Relaxed structures: I-42d AgAlSe2(101) on Cmcm SnSe(010)

2 cells of AgAlSe2(101) on 4 of SnSe(010), with [010] along [101]; the film is strained by +0.4% and −3.3% in the plane and +1.4% along its normal. The learned potential PET-MAD placed the film on the substrate, for up to three pairs of terminations. DFT then relaxed up to 6 Å on each side of the interface, with the rest of the substrate held and the rest of the film rigid, and the same atoms of each slab alone.

The interface (16 Ag, 16 Al, 64 Se and 32 Sn atoms), relaxed in r2SCAN+rVV10:
128
Lattice="4.2284 4.2553 0 -8.4568 8.5105 0 0 0 57.6" pbc="T T F"
Sn -3.308 4.089 7.278
Sn 0.921 4.089 7.278
Sn -7.536 8.344 7.278
Sn -3.308 8.344 7.278
Se -1.036 2.057 7.524
Se -5.265 6.312 7.524
Se -1.036 6.312 7.524
Se -5.265 10.567 7.524
Se -3.156 4.179 9.979
Se 1.073 4.179 9.979
Se -7.384 8.434 9.979
Se -3.156 8.434 9.979
Sn -1.209 1.94 10.226
Sn -5.438 6.195 10.226
Sn -1.209 6.195 10.226
Sn -5.438 10.45 10.226
Sn 1.057 2.128 13.215
Sn -3.171 6.383 13.215
Sn 1.057 6.383 13.215
Sn -3.171 10.638 13.215
Se -1.057 4.255 13.461
Se 3.171 4.255 13.461
Se -5.285 8.511 13.461
Se -1.057 8.511 13.461
Se 1.057 2.128 15.921
Se -3.171 6.383 15.921
Se 1.057 6.383 15.921
Se -3.171 10.638 15.921
Sn -1.057 4.255 16.167
Sn 3.171 4.255 16.167
Sn -5.285 8.511 16.167
Sn -1.057 8.511 16.167
Sn -3.171 4.255 19.083
Sn 1.057 4.255 19.083
Sn -7.4 8.511 19.083
Sn -3.171 8.511 19.083
Se -1.057 2.128 19.33
Se -5.285 6.383 19.33
Se -1.057 6.383 19.33
Se -5.285 10.638 19.33
Se -3.171 4.255 21.789
Se 1.057 4.255 21.789
Se -7.4 8.511 21.789
Se -3.171 8.511 21.789
Sn -1.057 2.128 22.035
Sn -5.285 6.383 22.035
Sn -1.057 6.383 22.035
Sn -5.285 10.638 22.035
Sn 1.25 6.544 24.853
Sn -2.961 10.84 24.941
Sn 1.156 2.369 25.035
Sn -3.109 6.697 25.078
Se -5.233 8.54 25.076
Se -1.007 4.256 25.26
Se -1.15 8.68 25.383
Se 3.039 4.401 25.495
Se 0.993 6.555 27.524
Se 1.113 2.122 27.74
Se -3.351 10.865 27.683
Se -3.076 6.351 27.839
Sn -0.914 4.583 27.926
Sn -5.246 8.749 27.936
Sn -0.758 8.62 28.1
Sn 3.409 4.488 28.199
Ag -2.458 9.814 30.094
Ag -0.818 3.846 30.642
Se 0.955 7.521 30.645
Se -5.039 9.821 30.679
Ag 3.378 3.924 30.986
Ag -2.951 5.544 31.78
Se -5.441 6.378 32.249
Se 1.025 4.231 32.325
Al -5.624 8.742 32.663
Al 0.705 6.574 32.758
Se 0.502 0.556 33.16
Se -1.564 6.977 33.383
Al 0.185 2.756 34.017
Al -2.003 9.234 34.025
Se -2.117 3.027 34.537
Se -4.311 9.437 34.532
Ag -4.518 12.009 35.302
Ag -2.437 5.531 35.374
Se 1.356 3.349 36.007
Se -4.986 5.477 36.007
Ag 1.344 5.916 36.632
Ag -4.999 8.044 36.632
Se -1.125 6.184 37.543
Se -7.468 8.312 37.543
Al 0.808 2.13 37.986
Al -1.306 8.513 37.986
Se -1.434 2.515 38.661
Se -3.548 8.897 38.661
Al -1.806 4.762 39.33
Al -3.92 11.145 39.33
Se 2.213 2.826 39.781
Se -4.129 4.954 39.781
Ag 1.958 5.301 40.68
Ag -4.385 7.428 40.68
Se -0.605 5.323 41.316
Se -6.948 7.451 41.316
Ag 1.497 1.507 41.94
Ag -0.617 7.89 41.94
Se -0.973 1.775 42.852
Se -3.087 8.158 42.852
Al -1.153 4.104 43.294
Al -3.267 10.487 43.294
Se -3.395 4.488 43.97
Se -5.509 10.871 43.97
Al 2.575 4.608 44.639
Al -3.767 6.736 44.639
Se 0.252 4.8 45.089
Se -6.091 6.928 45.089
Ag -0.003 7.284 46.051
Ag -6.345 9.412 46.051
Se -0.476 0.913 46.617
Se -2.591 7.296 46.617
Ag -0.245 3.459 47.283
Ag -2.36 9.842 47.283
Se -2.785 3.815 48.099
Se -4.899 10.197 48.099
Al 3.162 4.028 48.66
Al -3.181 6.156 48.66
Al 0.214 6.443 49.232
Al -6.129 8.571 49.232
Se 0.947 4.249 49.48
Se -5.395 6.377 49.48
Se 0.382 0.555 50.331
Se -1.732 6.938 50.331

The strained slab of I-42d AgAlSe2(101) alone (16 Ag, 16 Al and 32 Se atoms), relaxed in r2SCAN+rVV10:
64
Lattice="4.2284 4.2553 0 -8.4568 8.5105 0 0 0 33.6" pbc="T T F"
Se 0.955 7.475 6.828
Se -5.387 9.603 6.828
Ag -0.909 3.556 7.416
Ag -3.024 9.939 7.416
Ag -2.898 5.432 8.131
Ag -5.012 11.816 8.129
Se 1.045 4.223 8.775
Se -5.298 6.35 8.775
Al 0.721 6.613 8.999
Al -5.622 8.741 8.999
Se -1.536 6.94 9.751
Se -7.878 9.067 9.751
Al 0.157 2.793 10.479
Al -1.957 9.176 10.479
Se -2.168 3 10.903
Se -4.282 9.383 10.903
Ag -2.391 5.508 11.79
Ag -4.505 11.891 11.79
Se 1.377 3.354 12.445
Se -4.965 5.481 12.445
Ag 1.365 5.921 13.07
Ag -4.978 8.048 13.07
Se -1.104 6.188 13.981
Se -7.447 8.316 13.981
Al 0.829 2.135 14.424
Al -1.285 8.518 14.424
Se -1.413 2.519 15.099
Se -3.527 8.902 15.099
Al -1.785 4.766 15.768
Al -3.899 11.149 15.768
Se 2.234 2.831 16.218
Se -4.108 4.958 16.218
Ag 1.979 5.305 17.118
Ag -4.364 7.433 17.118
Se -0.584 5.328 17.753
Se -6.927 7.455 17.753
Ag -0.596 7.894 18.378
Ag -6.939 10.022 18.378
Se -0.952 1.779 19.29
Se -3.066 8.162 19.29
Al -1.132 4.109 19.732
Al -3.246 10.492 19.732
Se -3.374 4.493 20.407
Se -5.488 10.876 20.407
Al 2.596 4.613 21.076
Al -3.746 6.74 21.076
Se 0.273 4.805 21.527
Se -6.07 6.932 21.527
Ag 0.018 7.289 22.489
Ag -6.324 9.416 22.489
Se -0.455 0.917 23.055
Se -2.57 7.3 23.055
Ag -0.224 3.463 23.721
Ag -2.339 9.846 23.721
Se -2.764 3.819 24.536
Se -4.878 10.202 24.536
Al 3.183 4.033 25.097
Al -3.16 6.161 25.097
Al 0.235 6.448 25.669
Al -6.108 8.575 25.669
Se 0.968 4.254 25.918
Se -5.374 6.381 25.918
Se 0.404 0.56 26.769
Se -1.711 6.943 26.769

The interface (16 Ag, 16 Al, 64 Se and 32 Sn atoms), relaxed in r2SCAN+rVV10:
128
Lattice="4.2284 4.2553 0 -8.4568 8.5105 0 0 0 57.6" pbc="T T F"
Sn -3.308 4.089 7.264
Sn 0.921 4.089 7.264
Sn -7.536 8.344 7.264
Sn -3.308 8.344 7.264
Se -1.036 2.057 7.51
Se -5.265 6.312 7.51
Se -1.036 6.312 7.51
Se -5.265 10.567 7.51
Se -3.156 4.179 9.965
Se 1.073 4.179 9.965
Se -7.384 8.434 9.965
Se -3.156 8.434 9.965
Sn -1.209 1.94 10.213
Sn -5.438 6.195 10.213
Sn -1.209 6.195 10.213
Sn -5.438 10.45 10.213
Sn 1.057 2.128 13.201
Sn -3.171 6.383 13.201
Sn 1.057 6.383 13.201
Sn -3.171 10.638 13.201
Se -1.057 4.255 13.447
Se 3.171 4.255 13.447
Se -5.285 8.511 13.447
Se -1.057 8.511 13.447
Se 1.057 2.128 15.907
Se -3.171 6.383 15.907
Se 1.057 6.383 15.907
Se -3.171 10.638 15.907
Sn -1.057 4.255 16.153
Sn 3.171 4.255 16.153
Sn -5.285 8.511 16.153
Sn -1.057 8.511 16.153
Sn -3.171 4.255 19.07
Sn 1.057 4.255 19.07
Sn -7.4 8.511 19.07
Sn -3.171 8.511 19.07
Se -1.057 2.128 19.316
Se -5.285 6.383 19.316
Se -1.057 6.383 19.316
Se -5.285 10.638 19.316
Se -3.171 4.255 21.775
Se 1.057 4.255 21.775
Se -7.4 8.511 21.775
Se -3.171 8.511 21.775
Sn -1.057 2.128 22.021
Sn -5.285 6.383 22.021
Sn -1.057 6.383 22.021
Sn -5.285 10.638 22.021
Sn -3.114 11.363 24.563
Sn -3.138 6.809 24.944
Sn 1.221 2.521 25.019
Sn 0.963 6.911 25.037
Se 3.254 4.445 25.189
Se -1.168 8.739 25.256
Se -5.397 8.785 25.303
Se -1.213 4.53 25.464
Se -3.228 6.58 27.615
Se 0.983 2.504 27.71
Se 1.029 6.603 27.748
Sn -0.733 4.582 28.087
Sn 3.371 4.697 28.111
Sn -0.918 8.837 28.057
Sn -4.905 8.708 28.297
Se -2.846 11.264 28.64
Se -3.112 8.281 30.597
Se -0.779 1.841 30.663
Al -1.39 4.098 30.878
Al -3.388 10.622 30.942
Se -3.685 4.622 31.16
Se -5.726 10.992 31.228
Al 2.378 4.623 32.177
Al -3.969 6.777 32.2
Se 0.043 5.047 32.524
Se -6.261 7.136 32.721
Ag -0.106 7.606 33.371
Ag -6.525 9.739 33.389
Se -0.648 0.978 34.146
Se -2.677 7.29 34.13
Ag -0.633 3.603 34.651
Ag -2.785 9.858 34.732
Se -3.148 3.816 35.658
Se -5.262 10.199 35.658
Al 3.014 4.018 36.1
Al -3.328 6.145 36.1
Se 0.773 4.402 36.775
Se -5.57 6.53 36.775
Al 0.4 6.649 37.444
Al -5.942 8.777 37.444
Se 0.191 0.459 37.895
Se -1.923 6.841 37.895
Ag -0.064 2.933 38.794
Ag -2.179 9.316 38.794
Se -2.627 2.955 39.43
Se -4.742 9.338 39.43
Ag -2.64 5.522 40.055
Ag -4.754 11.905 40.055
Se 1.234 3.662 40.966
Se -5.109 5.79 40.966
Al 1.053 5.992 41.408
Al -5.29 8.119 41.408
Se -1.189 6.376 42.084
Se -7.532 8.504 42.084
Al 0.553 2.24 42.753
Al -1.561 8.623 42.753
Se -1.77 2.432 43.203
Se -3.885 8.815 43.203
Ag -2.026 4.907 44.102
Ag -4.14 11.29 44.102
Se 1.754 2.802 44.738
Se -4.589 4.929 44.738
Ag 1.741 5.368 45.363
Ag -4.601 7.496 45.363
Se -0.736 5.639 46.277
Se -7.078 7.766 46.277
Al 1.186 1.583 46.704
Al -0.928 7.966 46.704
Se -1.058 2.023 47.394
Se -3.172 8.406 47.394
Al -1.362 4.277 48.174
Al -3.476 10.66 48.174
Se -3.75 4.6 48.422
Se -5.864 10.983 48.422
Ag 1.677 4.897 48.996
Ag -4.665 7.024 48.996
Ag -0.223 6.872 49.733
Ag -6.565 9 49.733
Se -0.493 4.505 50.344
Se -2.607 10.888 50.344

The strained slab of I-42d AgAlSe2(101) alone (16 Ag, 16 Al and 32 Se atoms), relaxed in r2SCAN+rVV10:
64
Lattice="4.2284 4.2553 0 -8.4568 8.5105 0 0 0 33.6" pbc="T T F"
Se -1.016 1.829 6.833
Se -3.132 8.213 6.834
Se -3.68 4.545 7.653
Se -5.794 10.928 7.652
Al -1.496 3.782 7.929
Al -3.611 10.166 7.929
Al 2.446 4.624 8.503
Al -3.897 6.751 8.503
Se 0.113 5.032 9.062
Se -6.23 7.16 9.062
Ag -0.203 7.612 9.85
Ag -6.545 9.74 9.85
Se -0.639 0.95 10.537
Se -2.753 7.333 10.537
Ag -0.64 3.551 11.089
Ag -2.754 9.934 11.089
Se -3.132 3.823 12.077
Se -5.246 10.206 12.077
Al 3.03 4.024 12.519
Al -3.312 6.152 12.519
Se 0.789 4.409 13.195
Se -5.554 6.536 13.195
Al 0.416 6.656 13.864
Al -5.926 8.784 13.864
Se 0.207 0.465 14.314
Se -1.907 6.848 14.314
Ag -0.048 2.939 15.213
Ag -2.163 9.322 15.213
Se -2.611 2.962 15.849
Se -4.726 9.345 15.849
Ag -2.624 5.529 16.474
Ag -4.738 11.912 16.474
Se 1.25 3.669 17.385
Se -5.093 5.797 17.385
Al 1.069 5.998 17.828
Al -5.273 8.126 17.828
Se -1.173 6.383 18.503
Se -7.515 8.51 18.503
Al 0.569 2.247 19.172
Al -1.545 8.63 19.172
Se -1.754 2.439 19.623
Se -3.869 8.822 19.623
Ag -2.01 4.913 20.522
Ag -4.124 11.296 20.522
Se 1.77 2.808 21.158
Se -4.573 4.936 21.158
Ag 1.758 5.375 21.782
Ag -4.585 7.503 21.782
Se -0.72 5.645 22.697
Se -7.062 7.773 22.697
Al 1.202 1.59 23.124
Al -0.912 7.973 23.124
Se -1.042 2.03 23.814
Se -3.156 8.413 23.814
Al -1.346 4.284 24.593
Al -3.46 10.666 24.593
Se -3.734 4.607 24.842
Se -5.848 10.989 24.842
Ag 1.694 4.903 25.415
Ag -4.649 7.031 25.415
Ag -0.206 6.879 26.153
Ag -6.549 9.006 26.153
Se -0.477 4.512 26.764
Se -2.591 10.895 26.764
